Relaxed point defects in Cs2SiS3 (C2/m)

Each is one defect in a periodic cell, named by the atoms that it adds and removes. Nearby atoms may have rearranged, and its site needn't be the most stable one. Unless it was free, the lattice is the bulk crystal's, which may come from another functional.

One interstitial H atom (Cs16HS24Si8, charge +1), loosely relaxed in r2SCAN+rVV10:
49
Lattice="-5.5844 -7.123 8.0908 5.5844 -7.123 -8.0908 7.9945 -7.123 8.0139" pbc="T T T"
S 4.854 -7.088 -4.939
S 7.465 -10.738 -3.1
S 4.176 -10.756 -1.893
Si 6.202 -10.752 -1.456
Cs 3.749 -7.123 -1.523
S 6.729 -12.356 -0.035
S 6.624 -9.143 0
S 0.149 -8.716 0.002
S 0.31 -1.516 0.065
Cs 9.732 -14.257 1.42
Si 0.345 -14.114 1.433
Si 7.285 -10.739 1.371
Cs 3.165 -10.369 1.367
Si 0.609 -7.073 1.4
Cs 3.066 -3.558 1.488
S 9.337 -10.69 1.653
S 2.652 -6.972 1.775
S 2.483 -13.876 1.896
H 2.267 -12.94 2.85
Cs -0.908 -3.573 2.83
Cs 5.903 -14.285 2.863
Cs -0.994 -10.598 2.866
Cs 5.947 -7.131 2.869
S 6.126 -10.753 3.087
S -0.587 -7.114 3.09
S 8.684 -14.22 4.903
S 1.86 -10.863 4.87
Cs 8.931 -17.765 5.096
Cs 8.943 -10.675 5.103
Cs 2.232 -7.189 5.16
Cs 2.177 -14.413 5.396
S 5.459 -14.377 6.271
S -1.368 -10.7 6.272
S 5.501 -7.352 6.287
Cs 5.016 -17.918 6.471
Cs 4.943 -10.837 6.491
Cs -1.696 -7.15 6.537
Si 7.506 -14.265 6.605
Si 0.682 -10.764 6.586
Si 7.524 -7.136 6.605
S 7.83 -19.697 8.032
S 7.997 -12.619 7.99
S 1.209 -12.342 8.038
S 1.281 -9.131 7.951
Si 1.784 -10.711 9.41
Cs 4.282 -14.262 9.56
S 3.821 -10.722 9.786
S 0.567 -10.67 11.088
S 3.175 -14.179 13.057

One interstitial H atom (Cs16HS24Si8, charge -1), loosely relaxed in r2SCAN+rVV10:
49
Lattice="-5.5844 -7.123 8.0908 5.5844 -7.123 -8.0908 7.9945 -7.123 8.0139" pbc="T T T"
Si 6.341 -7.909 -6.242
S 4.947 -7.182 -4.875
S 7.381 -10.676 -3.147
S 4.189 -10.71 -1.701
Cs 3.783 -7.146 -1.519
Si 6.244 -10.685 -1.426
S 6.844 -12.285 -0.028
S 6.808 -9.058 -0.04
S 0.053 -8.671 -0.023
S -0.01 -5.447 0.052
Cs 10.031 -14.173 1.357
Si 7.339 -10.665 1.378
Si 0.548 -7.094 1.418
Cs 3.2 -3.625 1.369
Cs 2.883 -10.686 1.486
S 2.645 -14.157 1.781
S 9.376 -10.641 1.765
S 2.591 -7.079 1.786
H 1.011 -2.171 2.3
Cs 5.924 -14.218 2.832
Cs -0.88 -10.81 2.775
Cs 5.858 -7.101 2.806
S 6.088 -10.663 3.026
Cs -1.118 -3.702 2.989
S -0.668 -7.195 3.093
S 8.686 -14.111 4.937
Cs 8.984 -17.689 5.044
S 1.905 -10.68 4.973
Cs 2.21 -14.23 5.231
Cs 8.895 -10.553 5.162
Cs 2.102 -7.106 5.195
S 5.365 -7.141 6.139
S -1.4 -10.69 6.157
S 5.439 -14.208 6.267
Cs 4.9 -17.776 6.485
Cs 5.066 -10.631 6.477
Si 7.485 -14.169 6.622
Si 0.626 -10.669 6.597
Cs -1.954 -7.125 6.587
Si 7.411 -6.857 6.613
S 7.755 -19.391 7.738
S 7.941 -8.577 7.948
S 1.108 -12.27 8.041
S 1.089 -9.049 8.018
Si 1.706 -10.643 9.412
Cs 4.206 -14.22 9.566
S 3.757 -10.625 9.682
S 0.57 -10.644 11.139
S 3.028 -14.145 12.97
